Relaxed structures: amorphous SiO2/HfO2 with an oxide layer of 50% Ga and 50% La

Each slab has the added oxide between SiO2 below and HfO2 above. Learned potentials melted, quenched and relaxed it. DFT then relaxed only its middle, for up to 12 steps.

A slab (Ga4Hf24La4O108Si24), relaxed in r2SCAN:
164
Lattice="10.5 0 0 0 10.5 0 0 0 29" pbc="T T F"
O 2.121 7.28 5.144
O 0.8 4.905 5.16
O 3.674 9.359 5.449
O 0.813 2.128 5.506
O 10.127 7.461 5.515
O 4.831 1.484 5.554
O 3.021 3.514 5.621
Si 0.868 6.426 5.728
O 6.137 9.443 5.785
Si 1.425 3.586 5.909
O 0.05 10.174 5.918
Si 4.831 10.38 6.028
Si 3.241 7.932 6.116
Si 4.372 2.923 6.309
O 5.405 4.219 6.294
O 4.287 6.705 6.301
O 6.742 6.724 6.537
Si 9.913 8.779 6.469
Si 0.687 0.964 6.655
O 8.355 8.876 6.699
Si 6.857 8.357 6.781
Si 5.452 5.758 6.907
O 1.055 6.288 7.347
O 2.126 0.716 7.398
O 1.073 3.748 7.484
O 2.691 8.242 7.634
O 4.603 10.493 7.62
O 10.264 1.556 7.879
O 4.023 2.496 7.853
O 0.096 8.623 7.931
Si 1.317 7.613 8.237
Si 3.498 0.993 8.251
O 6.269 8.581 8.267
O 5.309 5.519 8.514
Si 0.381 2.865 8.638
O 9.747 3.784 9.408
Si 5.661 8.432 9.736
O 3.17 0.744 9.792
O 1.563 2.698 9.769
O 3.183 4.875 9.831
O 1.486 7.214 9.786
Si 4.566 5.706 9.907
O 4.468 7.329 9.941
O 5.052 9.753 10.395
Si 2.225 3.879 10.685
O 6.919 8.059 10.65
Si 9.863 4.382 10.931
Si 3.634 10.257 10.985
O 0.93 4.713 11.206
O 5.444 5.173 11.152
O 9.206 5.84 11.31
Si 1.984 7.514 11.308
O 2.618 8.996 11.253
O 9.313 3.184 11.881
O 2.99 3.494 12.061
O 3.064 6.608 12.162
O 0.675 7.458 12.243
Si 7.177 8.285 12.229
O 8.789 8.373 12.258
O 3.754 0.362 12.431
Si 9.65 7.016 12.372
Si 6.088 5.367 12.619
O 7.256 4.331 12.82
O 6.599 6.878 12.889
O 6.452 9.387 13.101
Si 8.426 3.303 13.247
Ga 3.178 5.023 13.155
O 7.671 1.915 13.729
O 4.956 5.174 13.79
La 4.383 8.584 13.78
O 9.308 6.532 13.875
La 2.866 1.746 14.077
O 4.946 2.367 14.252
O 9.365 3.816 14.42
O 2.188 4.596 14.587
O 0.504 10.005 14.731
Si 6.397 2.15 14.837
O 3.52 10.053 15.051
Si 9.086 6.605 15.448
La 8.891 10.452 15.426
O 6.873 3.567 15.536
O 2.267 7.589 15.467
Ga 1.587 5.851 15.741
Ga 5.845 5.18 15.82
O 5.125 6.964 15.839
O 6.556 0.919 15.865
O 10.297 5.75 16.114
Hf 1.814 9.762 16.121
O 7.799 5.808 16.174
O 8.817 8.033 16.156
O 2.146 1.344 16.298
O 9.83 1.902 16.337
Hf 9.033 3.703 16.42
Ga 3.637 7.283 16.835
O 2.608 5.78 17.35
O 5.302 4.652 17.469
O 8.314 0.047 17.72
O 3.131 8.851 17.668
O 0.547 10.237 17.713
Hf 0.955 1.866 17.785
O 0.013 3.779 17.813
Hf 7.837 7.183 17.949
O 7.857 3.376 18.15
La 6.176 0.399 18.15
O 6.304 8.527 18.272
O 2.304 3.33 18.798
O 9.144 5.84 18.899
O 9.105 8.259 19.047
Hf 6.105 4.125 19.148
O 2.495 0.759 19.203
O 5.182 2.243 19.261
Hf 2.496 5.425 19.312
O 6.553 6.256 19.29
Hf 9.422 10.331 19.342
O 10.085 1.775 19.447
O 1.363 7.227 19.41
Hf 9.434 3.712 19.572
O 3.807 7.068 19.581
Hf 2.473 9.105 19.562
Hf 3.357 2.307 20.037
Hf 5.531 7.845 19.974
Hf 10.107 6.996 20.188
O 4.15 4.466 20.253
O 0.644 4.914 20.324
O 4.344 9.598 20.286
O 7.705 10.119 20.337
O 7.725 4.288 20.442
O 0.644 9.572 20.371
O 2.506 3.171 21.934
O 6.003 3.173 21.936
O 9.505 3.168 21.938
O 9.504 8.417 21.949
O 2.506 8.419 21.95
O 6.004 8.421 21.95
O 2.506 0.445 22.138
O 6.008 0.446 22.14
O 9.506 0.44 22.142
O 2.505 5.697 22.135
O 6.011 5.697 22.14
O 9.508 5.695 22.136
Hf 0.756 4.583 22.42
Hf 4.257 4.585 22.42
Hf 7.758 4.583 22.424
Hf 0.757 9.831 22.434
Hf 4.256 9.833 22.434
Hf 7.755 9.831 22.436
Hf 2.507 1.922 23.519
Hf 6.007 1.921 23.521
Hf 9.507 1.917 23.522
Hf 2.507 7.164 23.529
Hf 6.008 7.166 23.531
Hf 9.508 7.163 23.529
O 0.759 3.212 23.891
O 4.253 3.213 23.891
O 7.752 3.21 23.893
O 4.256 6.018 23.949
O 0.757 8.459 23.905
O 4.255 8.459 23.905
O 7.752 8.457 23.907
O 0.757 0.773 23.952
O 4.257 0.774 23.95
O 7.757 0.772 23.955
O 0.756 6.017 23.951
O 7.762 6.017 23.954

A slab (Ga4Hf24La4O108Si24), relaxed in r2SCAN:
164
Lattice="10.5 0 0 0 10.5 0 0 0 29" pbc="T T F"
O 8.537 1.519 5.201
O 7.627 9.33 5.237
O 7.318 6.586 5.303
O 9.685 7.836 5.433
O 0.241 3.421 5.544
O 8.149 4.062 5.476
O 1.026 5.926 5.707
O 5.529 4.662 5.848
Si 7.677 0.293 5.932
Si 9.214 2.897 5.86
Si 8.112 7.9 5.867
Si 7.079 5.138 6.038
O 2.837 4.144 6.095
Si 1.261 4.443 6.345
Si 0.442 7.311 6.286
O 6.146 0.677 6.365
O 1.574 8.473 6.552
Si 4.309 4.074 6.774
O 4.557 2.524 7.086
O 8.451 0.153 7.35
O 9.367 2.627 7.458
O 7.882 7.853 7.488
O 7.405 5.312 7.629
Si 5.653 1.527 7.685
O 10.353 6.924 7.737
O 3.285 7.091 7.849
Si 2.449 8.462 7.935
O 0.984 4.418 7.965
Si 8.473 1.536 8.218
O 4.376 4.827 8.208
O 7.002 2.208 8.288
O 3.362 9.729 8.283
Si 7.291 6.694 8.477
O 5.745 7.101 8.626
Si 4.351 6.326 8.784
O 5.375 0.541 8.907
Si 10.487 7.714 9.179
O 1.504 8.201 9.225
O 9.511 8.999 9.316
Si 0.787 4.142 9.563
Si 4.119 10.332 9.573
O 8.971 1.164 9.681
O 0.888 0.181 9.811
O 1.278 2.662 9.877
O 9.705 4.404 9.905
O 7.859 6.403 9.927
Si 9.842 10.377 10.082
O 3.322 1.063 10.255
O 4.106 6.219 10.367
Si 1.755 1.304 10.598
O 10.192 6.881 10.578
O 4.539 9.219 10.643
O 1.58 5.065 10.675
Si 9.07 5.664 10.692
O 9.542 10.185 11.655
Si 4.542 6.022 11.913
O 2.293 8.797 11.998
O 5.993 5.34 12.134
Si 3.877 8.901 12.125
O 1.544 1.181 12.153
O 8.592 5.265 12.166
Si 1.838 4.975 12.299
O 7.241 0.858 12.425
O 3.473 4.899 12.485
O 4.514 7.475 12.62
O 1.03 3.676 12.818
Si 8.717 0.489 12.863
La 5.551 2.152 13.049
La 0.327 8.382 12.997
O 4.212 10.196 13.08
Si 7.276 5.324 13.197
O 9.537 1.841 13.341
O 1.387 6.193 13.275
Ga 2.552 0.498 13.524
Si 0.049 2.993 13.923
O 3.429 2.087 14.011
O 6.984 3.924 14.006
O 8.926 9.873 14.012
O 7.432 6.593 14.133
O 1.397 9.947 14.447
O 9.717 4.132 14.706
O 0.936 2.236 15.077
Ga 1.373 6.314 15.241
O 10.395 7.433 15.18
O 6.285 1.571 15.271
Hf 2.93 3.081 15.653
La 10.228 0.237 15.766
O 4.724 3.955 15.752
O 1.52 4.632 16.003
O 2.742 7.213 15.983
Hf 6.656 3.462 16.073
La 8.316 7.268 16.107
O 5.15 8.71 16.197
Hf 6.238 10.301 16.245
O 7.948 4.933 16.607
O 7.985 9.645 16.565
Hf 9.909 4.205 16.711
O 3.344 1.583 16.822
O 8.711 2.408 16.912
Hf 3.759 7.908 17.396
O 10.257 6.046 17.725
O 5.889 3.06 18.047
O 5.647 0.137 18.118
O 10.49 0.078 18.105
O 0.325 3.014 18.154
O 5.262 6.52 18.163
O 2.622 9.227 18.389
Ga 9.509 1.619 18.527
Hf 4.263 1.732 18.556
O 3.228 3.615 18.805
O 2.691 6.435 18.806
Ga 4.089 5.224 18.887
O 7.745 8.315 19.174
Hf 0.787 6.557 19.34
O 7.959 1.424 19.522
O 7.803 4.999 19.594
Hf 1.309 10.129 19.561
O 2.64 1.266 19.659
Hf 6.681 6.699 19.696
Hf 6.757 10.001 19.716
Hf 1.483 3.024 19.774
Hf 6.918 3.229 19.767
O 0.341 8.381 20.121
O 0.162 1.464 20.23
O 5.472 1.513 20.244
O 0.491 4.823 20.219
O 5.324 4.873 20.219
O 5.463 8.49 20.219
O 1.4 3.155 21.849
O 6.647 3.159 21.828
O 6.646 6.664 21.831
O 6.645 10.17 21.827
O 1.399 6.659 21.852
O 1.4 10.161 21.85
O 4.118 3.162 22.032
O 9.373 3.156 22.036
O 4.116 6.663 22.029
O 9.373 6.66 22.039
O 4.116 10.163 22.03
O 9.372 10.159 22.034
Hf 5.235 1.413 22.311
Hf 10.49 1.408 22.331
Hf 5.234 4.913 22.312
Hf 10.488 4.908 22.334
Hf 5.233 8.414 22.31
Hf 10.489 8.411 22.333
Hf 2.655 3.159 23.431
Hf 7.896 3.157 23.417
Hf 2.655 6.66 23.431
Hf 7.896 6.661 23.418
Hf 2.655 10.161 23.432
Hf 7.896 10.161 23.416
O 1.359 1.412 23.808
O 3.804 1.409 23.848
O 6.603 1.417 23.788
O 9.045 1.407 23.85
O 1.358 4.91 23.808
O 3.802 4.912 23.846
O 6.602 4.915 23.785
O 9.042 4.907 23.849
O 1.359 8.412 23.808
O 3.803 8.41 23.847
O 6.603 8.42 23.781
O 9.043 8.411 23.851

A slab (Ga4Hf24La4O108Si24), relaxed in r2SCAN:
164
Lattice="10.5 0 0 0 10.5 0 0 0 29" pbc="T T F"
O 0.289 7.352 5.208
O 8.168 8.371 5.207
O 5.524 9.154 5.338
O 7.539 0.433 5.366
O 8.546 5.795 5.416
O 2.95 8.216 5.413
O 7.878 3.098 5.742
Si 9.219 7.242 5.741
Si 7.068 9.426 5.808
O 3.415 0.221 6.068
O 9.895 1.526 6.135
O 10.325 4.081 6.113
Si 1.636 7.568 6.134
Si 4.06 9.236 6.067
Si 8.265 1.59 6.243
Si 8.732 4.411 6.234
O 1.94 2.366 6.261
Si 0.412 2.685 6.678
O 2.099 6.208 6.907
Si 2.875 1.327 7.112
O 1.203 8.597 7.324
O 9.375 7.399 7.358
O 7.112 9.356 7.44
O 4.313 8.902 7.619
O 7.849 1.303 7.822
O 4.19 2.051 7.758
O 8.316 4.594 7.778
Si 10.303 8.498 8.121
O 9.588 9.929 8.072
O 1.874 0.763 8.302
O 0.317 2.795 8.307
O 5.764 4.244 8.307
O 3.12 4.274 8.332
Si 2.657 5.803 8.382
Si 8.041 10.284 8.408
Si 4.426 3.384 8.661
O 3.954 6.67 8.838
Si 7.209 4.609 8.965
Si 4.061 8.271 9.061
Si 1.012 1.708 9.328
O 1.45 5.865 9.458
O 7.346 6.095 9.65
O 0.016 8.109 9.664
O 2.709 8.773 9.832
O 7.648 10.132 9.935
O 5.253 8.665 10.085
O 4.508 3.042 10.231
O 7.413 3.613 10.233
O 10.417 0.978 10.269
O 2.119 2.248 10.393
Si 0.559 6.785 10.429
O 4.28 0.525 10.804
O 9.737 6.035 10.898
Si 8.157 6.41 11.031
Si 3.59 1.978 11.066
Si 4.909 9.639 11.344
O 7.916 7.934 11.442
Si 2.29 8.736 11.422
Si 7.777 9.532 11.43
O 1.576 7.265 11.631
Si 10.494 0.419 11.818
O 1.242 9.857 11.837
Si 7.302 3.805 11.861
O 6.316 9.905 12.14
O 9.076 10.155 12.125
O 7.656 5.405 12.196
O 3.717 8.914 12.218
O 8.32 2.778 12.524
O 3.548 2.306 12.612
O 5.875 3.757 12.613
O 0.295 1.482 12.947
La 2.854 4.618 12.929
O 0.492 4.46 13.2
Ga 9.89 2.981 13.419
O 4.438 5.785 13.924
Ga 6.122 5.104 14.13
La 5.433 1.742 14.27
O 2.446 3.898 15.029
O 1.802 6.64 15.026
O 6.506 3.603 15.137
O 6.721 6.552 15.067
O 9.549 3.384 15.207
Hf 0.529 5.049 15.188
O 9.662 6.479 15.496
O 7.189 1.17 15.588
La 4.259 6.996 16.015
O 4.109 9.34 16.032
O 4.121 1.779 16.117
Hf 7.955 2.992 16.433
La 0.715 8.074 16.456
Hf 7.972 6.841 16.592
O 8.142 8.858 16.578
Hf 2.988 3.546 16.924
Ga 7.582 0.004 16.964
O 0.994 4.457 17.044
O 4.533 4.74 17.191
O 7.767 4.879 17.229
Hf 3.977 0.173 17.395
O 8.854 1.329 17.538
O 2.421 7.064 17.692
O 2.027 9.938 17.819
O 6.173 6.867 17.862
O 5.974 0.218 18.033
O 2.791 1.876 18.131
O 9.691 7.005 18.053
O 6.85 2.872 18.27
Hf 6.126 4.786 18.619
Ga 0.624 4.723 18.836
O 10.05 9.8 18.813
O 2.451 4.259 19.056
Si 1.149 9.948 19.146
O 10.055 3.313 19.239
Hf 9.586 1.474 19.403
O 4.29 8.5 19.392
Hf 6.085 1.587 19.611
Hf 2.863 7.11 19.596
O 4.919 3.32 19.747
Hf 6.099 7.605 19.76
Hf 9.696 7.868 19.78
Hf 3.08 2.599 19.927
O 7.846 8.509 19.907
O 7.303 5.751 20.022
O 1.3 8.582 19.994
O 1.065 0.819 20.062
O 4.276 0.806 20.122
O 4.524 5.999 20.1
O 0.758 6.065 20.106
O 7.865 0.872 20.204
O 2.615 1.882 21.809
O 6.111 1.879 21.808
O 9.615 1.877 21.808
O 2.607 7.13 21.804
O 6.114 7.128 21.806
O 9.617 7.127 21.806
O 2.613 4.604 21.999
O 6.115 4.602 21.999
O 9.614 4.599 21.995
O 2.615 9.856 22
O 6.114 9.852 21.998
O 9.614 9.851 21.997
Hf 0.865 0.472 22.291
Hf 4.365 0.472 22.292
Hf 7.865 0.469 22.29
Hf 0.863 5.721 22.288
Hf 4.364 5.72 22.287
Hf 7.866 5.719 22.288
Hf 2.613 3.136 23.392
Hf 6.114 3.134 23.391
Hf 9.614 3.135 23.39
Hf 2.612 8.384 23.388
Hf 6.113 8.385 23.387
Hf 9.614 8.384 23.389
O 0.864 1.844 23.763
O 4.365 1.845 23.764
O 7.863 1.843 23.76
O 0.862 4.286 23.817
O 4.363 4.286 23.817
O 7.865 4.285 23.818
O 0.863 7.093 23.762
O 4.36 7.094 23.755
O 7.866 7.093 23.758
O 0.863 9.535 23.818
O 4.364 9.534 23.817
O 7.863 9.534 23.817

A slab (Ga4Hf24La4O108Si24), relaxed in r2SCAN:
164
Lattice="10.5 0 0 0 10.5 0 0 0 29" pbc="T T F"
O 8.62 4.161 5.219
O 5.714 4.137 5.411
O 0.747 5.16 5.377
O 2.702 7.331 5.504
O 5.277 7.773 5.69
O 3.892 2.138 5.839
O 7.341 6.293 5.828
Si 7.195 4.681 5.889
Si 10.064 4.243 6.038
O 3.81 9.864 6.016
O 3.202 4.806 6.127
Si 2.022 5.938 6.093
Si 4.367 3.67 6.261
Si 3.845 8.242 6.258
O 0.061 2.708 6.387
Si 6.628 7.547 6.544
O 7.486 8.92 6.476
O 9.301 0.423 6.657
Si 3.911 0.792 6.797
Si 8.727 9.537 7.308
O 7.202 4.192 7.427
O 9.757 8.275 7.39
Si 9.943 1.676 7.512
O 9.688 4.899 7.49
O 1.394 6.51 7.476
O 2.667 0.768 7.807
O 5.21 1.019 7.793
O 4.679 3.568 7.851
O 3.847 7.892 7.862
O 6.277 7.185 8.111
Si 0.535 7.675 8.197
Si 8.517 4.153 8.347
O 1.433 8.998 8.44
O 8.979 2.593 8.463
O 0.371 0.977 8.643
Si 1.675 0.043 8.844
Si 5.148 2.332 8.779
O 8.257 10.079 8.758
Si 4.896 7.31 8.969
O 6.459 2.913 9.575
O 8.387 5.101 9.617
O 0.158 7.142 9.671
O 4.453 6.038 9.838
O 4.818 8.68 9.928
O 4.621 1.183 10.026
O 1.863 10.445 10.44
Si 8.162 10.357 10.352
Si 5.024 10.165 10.611
O 8.312 1.416 10.755
O 6.659 9.987 10.902
Si 7.276 2.615 10.989
O 2.072 5.814 10.975
Si 0.659 6.606 11.101
Si 8.457 5.337 11.231
Si 3.648 5.537 11.166
O 9.262 9.504 11.154
O 3.982 3.943 11.385
Ga 0.545 9.835 11.537
O 8.033 3.839 11.702
O 10.021 5.622 11.669
O 7.511 6.505 11.738
O 6.089 2.261 12.01
O 0.862 7.912 12.125
O 4.258 10.065 12.057
Si 4.833 3.105 12.516
O 4.155 6.311 12.502
O 0.564 0.464 12.938
La 7.14 8.258 13.134
O 3.981 1.962 13.285
Si 4.535 0.377 13.444
O 5.395 4.235 13.548
O 6.097 0.093 13.753
Si 4.678 5.669 13.921
Ga 0.494 7.75 14.005
O 9.191 8.023 14.182
Si 0.62 0.161 14.496
O 5.815 6.605 14.538
O 1.419 9.224 14.694
O 3.821 0.011 14.844
O 8.762 4.814 14.912
O 3.503 5.334 14.966
O 0.969 6.353 15.07
O 9.66 10.483 15.204
O 7.902 2.077 15.425
O 1.401 1.205 15.478
O 6.947 8.667 15.636
Hf 7.183 3.885 15.754
Ga 9.82 5.921 15.861
Ga 8.777 8.99 15.916
La 6.238 0.568 16.029
La 3.135 2.889 16.049
O 5.393 2.867 15.966
O 4.015 8.021 16.184
Hf 2.737 9.675 16.415
Hf 2.654 6.336 16.612
Hf 5.832 7.244 16.644
La 9.665 1.807 16.841
O 7.087 5.698 16.834
O 9.645 7.677 16.835
O 1.867 4.58 17.086
O 1.782 8.073 17.093
O 4.204 0.087 17.518
O 9.806 5.181 17.54
O 8.2 10.133 17.483
O 7.839 3.421 17.646
O 4.385 5.709 17.666
O 1.012 10.259 17.843
O 3.766 2.633 18.334
O 0.941 2.573 18.44
O 6.726 7.73 18.384
Hf 0.289 8.232 18.522
Hf 8.101 5.877 18.619
Hf 0.837 4.61 18.913
O 1.22 6.596 18.935
Hf 4.519 4.254 19.182
Hf 4.48 0.921 19.322
O 9.221 1.66 19.273
Hf 7.815 9.203 19.273
O 9.045 7.481 19.353
Hf 0.748 0.905 19.469
O 5.894 2.385 19.557
Hf 7.801 2.939 19.575
O 6.491 4.938 19.714
O 9.376 4.627 19.845
O 9.84 9.837 19.831
O 6.143 10.229 19.816
O 2.654 0.325 19.943
O 2.724 4.701 19.878
O 0.895 3.538 21.515
O 4.394 3.544 21.513
O 7.902 3.538 21.515
O 0.898 8.787 21.523
O 4.397 8.792 21.52
O 7.906 8.787 21.524
O 0.894 0.815 21.718
O 4.396 0.817 21.712
O 7.898 0.814 21.717
O 0.897 6.066 21.716
O 4.398 6.07 21.708
O 7.899 6.067 21.712
Hf 2.647 4.955 21.996
Hf 6.147 4.957 21.996
Hf 9.648 4.953 22.001
Hf 2.644 10.204 22.005
Hf 6.146 10.205 22.005
Hf 9.648 10.202 22.009
Hf 0.895 2.293 23.103
Hf 4.395 2.293 23.097
Hf 7.896 2.291 23.101
Hf 0.898 7.539 23.107
Hf 4.399 7.54 23.102
Hf 7.901 7.537 23.106
O 2.646 1.147 23.527
O 6.144 1.147 23.525
O 9.644 1.145 23.531
O 2.644 3.588 23.471
O 6.144 3.587 23.467
O 9.645 3.587 23.476
O 2.651 6.393 23.524
O 6.148 6.394 23.523
O 9.647 6.392 23.529
O 2.646 8.836 23.479
O 6.149 8.836 23.476
O 9.651 8.834 23.485

A slab (Ga4Hf24La4O108Si24), relaxed in r2SCAN:
164
Lattice="10.5 0 0 0 10.5 0 0 0 29" pbc="T T F"
O 6.755 5.609 5.412
O 3.919 6.022 5.403
O 9.316 6.219 5.42
O 10.026 8.776 5.419
O 8.464 3.611 5.587
O 1.366 6.71 5.585
O 8.96 0.891 5.801
Si 8.218 5.173 5.986
Si 10.4 7.28 5.987
O 2.693 2.35 6.099
Si 5.292 5.45 6.086
O 5.055 3.831 6.153
O 0.951 0.298 6.267
Si 9.948 10.167 6.269
Si 2.692 6.386 6.437
Si 8.991 2.382 6.506
O 4.995 1.237 6.794
Si 4.161 2.634 6.771
O 0.071 2.704 6.778
Si 1.38 1.749 6.865
O 3.12 7.67 7.331
O 5.299 9.043 7.405
O 2.547 5.173 7.53
O 5.401 6.365 7.453
O 8.339 5.241 7.605
O 10.437 7.407 7.617
O 9.418 9.768 7.767
Si 5.199 0.071 7.92
O 8.08 2.36 7.86
Si 4.609 7.704 7.988
O 3.86 3.095 8.293
O 1.715 1.569 8.428
O 6.625 0.3 8.627
Si 9.597 8.398 8.617
O 3.906 0.121 8.898
Si 3.162 4.442 8.858
O 8.208 7.57 8.886
Si 8.342 5.941 9.046
Si 7.309 1.687 9.066
Si 2.605 0.797 9.543
O 6.272 2.827 9.583
O 4.464 7.793 9.598
O 4.448 4.949 9.733
O 6.92 5.482 9.727
O 2.023 4.132 9.981
O 1.863 9.97 10.049
O 8.406 1.235 10.125
Si 5.901 4.304 10.14
O 10.186 8.638 10.1
O 9.35 5.627 10.237
O 2.885 1.805 10.783
Si 0.679 9.526 11.02
Si 4.859 8.169 11.137
O 6.095 9.193 11.142
Si 2.34 3.244 11.338
O 10.472 0.402 11.493
Si 9.046 1.107 11.561
O 6.048 4.226 11.754
O 5.266 6.8 11.918
O 9.12 2.649 12.142
La 8.081 6.007 12.133
O 3.71 8.891 12.053
O 3.361 3.995 12.294
O 1.189 8.727 12.32
O 1.126 2.932 12.358
Ga 4.621 5.219 12.51
O 8.114 0.368 12.624
Ga 6.694 9.689 12.77
Si 2.558 8.885 13.206
Si 10.315 3.007 13.261
O 7.477 8.096 13.327
O 9.9 4.55 13.621
O 9.893 7.027 13.701
O 5.841 0.426 13.846
La 7.461 2.293 14.089
O 7.102 4.714 14.072
O 2.457 10.199 14.167
O 2.853 7.689 14.273
O 4.556 5.442 14.364
O 9.977 2.083 14.508
Si 10.139 5.766 14.709
Hf 8.501 7.96 15.021
Si 5.877 4.779 15.111
La 4.153 0.887 15.204
O 0.983 5.562 15.549
O 9.694 9.503 15.528
O 5.688 3.21 15.599
Hf 4.168 7.225 15.748
O 8.938 6.129 15.774
O 6.945 8.78 15.937
O 4.299 9.193 16.117
O 5.989 5.979 16.201
O 7.66 1.663 16.331
Ga 8.897 0.363 16.401
La 1.516 9.291 16.571
O 2.65 7.085 17.042
O 2.581 0.968 17.202
O 10.354 0.822 17.517
O 2.356 4.003 17.546
O 5.32 0.717 17.59
Hf 1.076 5.701 17.551
O 0.082 7.55 17.621
Hf 6.135 9.195 17.645
O 10.344 3.952 17.66
Hf 6.32 2.61 17.815
O 5.003 4.158 17.81
O 4.987 7.473 17.773
Hf 1.258 2.37 17.949
Ga 6.213 5.922 18.123
O 8.049 9.991 18.067
O 7.439 4.502 18.215
O 7.399 7.429 18.495
O 2.629 9.329 18.844
Hf 3.788 0.576 19.055
O 7.888 2.183 19.089
Hf 9.256 7.662 19.09
Hf 9.198 0.626 19.241
Hf 9.059 3.956 19.164
Hf 3.644 4.123 19.192
Hf 3.553 7.56 19.179
O 2.398 5.879 19.294
O 2.561 2.257 19.454
O 5.107 2.333 19.594
O 10.012 5.814 19.55
O 5.099 9.405 19.604
O 10.408 2.317 19.657
O 5.039 5.852 19.694
O 10.153 9.368 19.713
O 3.865 0.59 21.298
O 9.115 0.595 21.296
O 3.869 4.09 21.298
O 9.118 4.096 21.297
O 3.871 7.595 21.301
O 9.122 7.588 21.299
O 1.14 0.589 21.491
O 6.389 0.591 21.495
O 1.144 4.09 21.494
O 6.394 4.091 21.492
O 1.149 7.589 21.492
O 6.396 7.588 21.494
Hf 0.026 2.34 21.779
Hf 5.275 2.341 21.782
Hf 0.028 5.841 21.782
Hf 5.279 5.84 21.783
Hf 0.028 9.338 21.779
Hf 5.277 9.339 21.783
Hf 2.611 0.588 22.881
Hf 7.86 0.59 22.88
Hf 2.611 4.088 22.882
Hf 7.863 4.09 22.882
Hf 2.615 7.589 22.884
Hf 7.865 7.589 22.882
O 9.153 2.342 23.248
O 9.155 9.342 23.247
O 1.462 2.337 23.308
O 3.902 2.339 23.25
O 6.712 2.342 23.309
O 1.465 5.84 23.312
O 3.906 5.837 23.252
O 6.716 5.84 23.311
O 9.157 5.84 23.254
O 1.464 9.338 23.308
O 3.906 9.341 23.256
O 6.715 9.338 23.309

A slab (Ga4Hf24La4O108Si24), relaxed in r2SCAN:
164
Lattice="10.5 0 0 0 10.5 0 0 0 29" pbc="T T F"
O 10.09 9.16 5.205
O 9.346 1.275 5.289
O 10.116 6.56 5.274
O 9.196 4.045 5.421
O 2.081 8.043 5.514
Si 0.441 7.893 5.786
O 7.469 5.895 5.955
Si 9.2 10.285 5.981
Si 9.087 5.543 6.066
O 4.703 9.292 6.105
O 7.614 9.796 6.077
Si 9.341 2.633 6.21
O 5.853 1.203 6.271
O 4.55 5.86 6.261
Si 3.198 8.731 6.587
Si 6.062 10.117 6.616
O 5.995 3.833 6.732
Si 6.083 5.442 6.728
O 0.166 2.857 7.112
Si 6.465 2.39 7.214
O 8.076 2.392 7.19
O 2.293 9.936 7.181
O 0.282 7.858 7.428
O 10.027 10.475 7.386
O 1.754 5.787 7.529
Si 3.392 6.002 7.463
O 9.614 5.577 7.643
O 3.493 7.612 7.739
Si 1.002 10.329 8.08
O 6.267 6.156 8.171
Si 0.398 6.431 8.238
O 6.15 9.936 8.233
O 3.85 4.76 8.432
O 1.461 1.271 8.662
O 6.029 2.026 8.732
Si 0.568 2.601 8.654
O 1.431 3.819 9.229
Si 6.308 0.571 9.414
O 1.001 9.402 9.433
Si 7.027 6.67 9.508
O 8.33 7.722 9.492
Si 2.991 4.048 9.634
O 9.79 2.33 9.685
O 3.611 2.563 9.761
O 0.202 6.45 9.814
O 7.775 0.586 10.106
O 7.992 5.543 10.28
O 5.03 0.397 10.424
O 5.871 7.34 10.403
Si 9.198 6.671 10.466
Si 9.072 1.337 10.786
Si 3.801 1.396 10.809
Si 1.121 10.003 10.926
O 3.006 4.825 11.016
O 2.486 0.426 11.065
O 10.252 0.29 11.248
O 9.548 7.022 11.977
Si 5.635 7.522 12.011
O 1.442 8.897 12.074
O 8.549 1.979 12.175
O 4.107 1.911 12.298
O 3.986 7.384 12.252
Ga 3.409 5.703 12.507
O 5.88 8.98 12.603
O 6.291 6.243 12.711
Ga 0.539 7.514 12.856
La 3.818 9.773 13.084
O 1.795 6.117 13.497
Ga 3.369 2.951 13.619
O 4.356 4.527 13.611
Si 8.431 2.351 13.775
O 7.596 3.722 13.84
O 1.645 3.538 13.989
Hf 6.312 5.153 14.354
O 9.842 2.243 14.517
O 10.435 7.874 14.51
O 7.527 1.24 14.688
Si 1.414 4.974 14.699
O 3.333 1.521 14.775
O 8.027 6.454 14.939
O 2.894 9.22 14.984
O 10.401 5.345 15.22
Si 9.596 6.782 15.332
O 5.463 6.756 15.496
La 0.983 1.258 15.623
O 6.802 9.557 15.692
Si 7.922 0.219 15.938
O 5.915 3.9 16.029
O 2.419 5.106 15.967
La 5.231 1.563 16.058
O 9.44 10.227 16.108
La 3.13 7.536 16.296
Hf 7.027 7.633 16.336
O 9.3 7.493 16.771
O 7.519 0.95 17.367
O 3.955 2.802 17.597
O 0.822 2.895 17.574
O 0.874 0.275 17.759
O 7.168 6.125 17.775
O 4.695 0.302 17.911
O 7.963 3.465 17.929
Hf 2.565 4.266 18.023
Hf 6.077 4.353 17.956
O 0.803 5.407 18.017
O 4.269 5.425 17.959
O 4.637 8.11 17.964
Hf 9.967 9.314 17.98
O 1.204 8.164 18.085
O 7.519 8.762 18.11
Hf 9.761 4.091 18.317
Ga 5.819 9.475 18.686
Hf 7.793 1.7 19.291
O 5.978 2.79 19.306
Hf 0.92 1.501 19.351
Hf 4.196 1.627 19.37
Hf 0.696 6.801 19.422
Hf 4.531 6.762 19.488
Hf 7.749 7.133 19.492
O 9.502 0.235 19.595
O 2.466 2.948 19.602
O 9.572 8.049 19.577
O 9.685 2.725 19.689
O 9.441 5.524 19.791
O 2.594 5.891 19.82
O 2.589 0.383 19.926
O 6.214 0.351 19.919
O 6.082 5.509 19.902
O 6.035 8.092 20.04
O 0.814 1.475 21.538
O 4.326 1.469 21.543
O 7.826 1.474 21.54
O 0.809 6.722 21.535
O 4.325 6.719 21.537
O 7.813 6.725 21.538
O 0.815 4.199 21.729
O 4.318 4.193 21.727
O 7.815 4.198 21.731
O 0.82 9.449 21.725
O 4.323 9.446 21.73
O 7.821 9.447 21.735
Hf 2.571 0.065 22.022
Hf 6.074 0.065 22.024
Hf 9.571 0.069 22.022
Hf 2.566 5.312 22.016
Hf 6.066 5.316 22.021
Hf 9.564 5.317 22.019
Hf 0.815 2.732 23.12
Hf 4.319 2.731 23.122
Hf 7.818 2.731 23.122
Hf 0.817 7.982 23.115
Hf 4.32 7.979 23.119
Hf 7.819 7.979 23.123
O 2.568 1.44 23.489
O 6.074 1.441 23.493
O 9.571 1.441 23.496
O 2.567 3.881 23.547
O 9.565 3.883 23.549
O 2.567 6.689 23.481
O 6.069 6.69 23.495
O 9.564 6.691 23.491
O 2.568 9.129 23.547
O 9.573 9.132 23.549
O 6.064 3.882 23.55
O 6.068 9.131 23.552
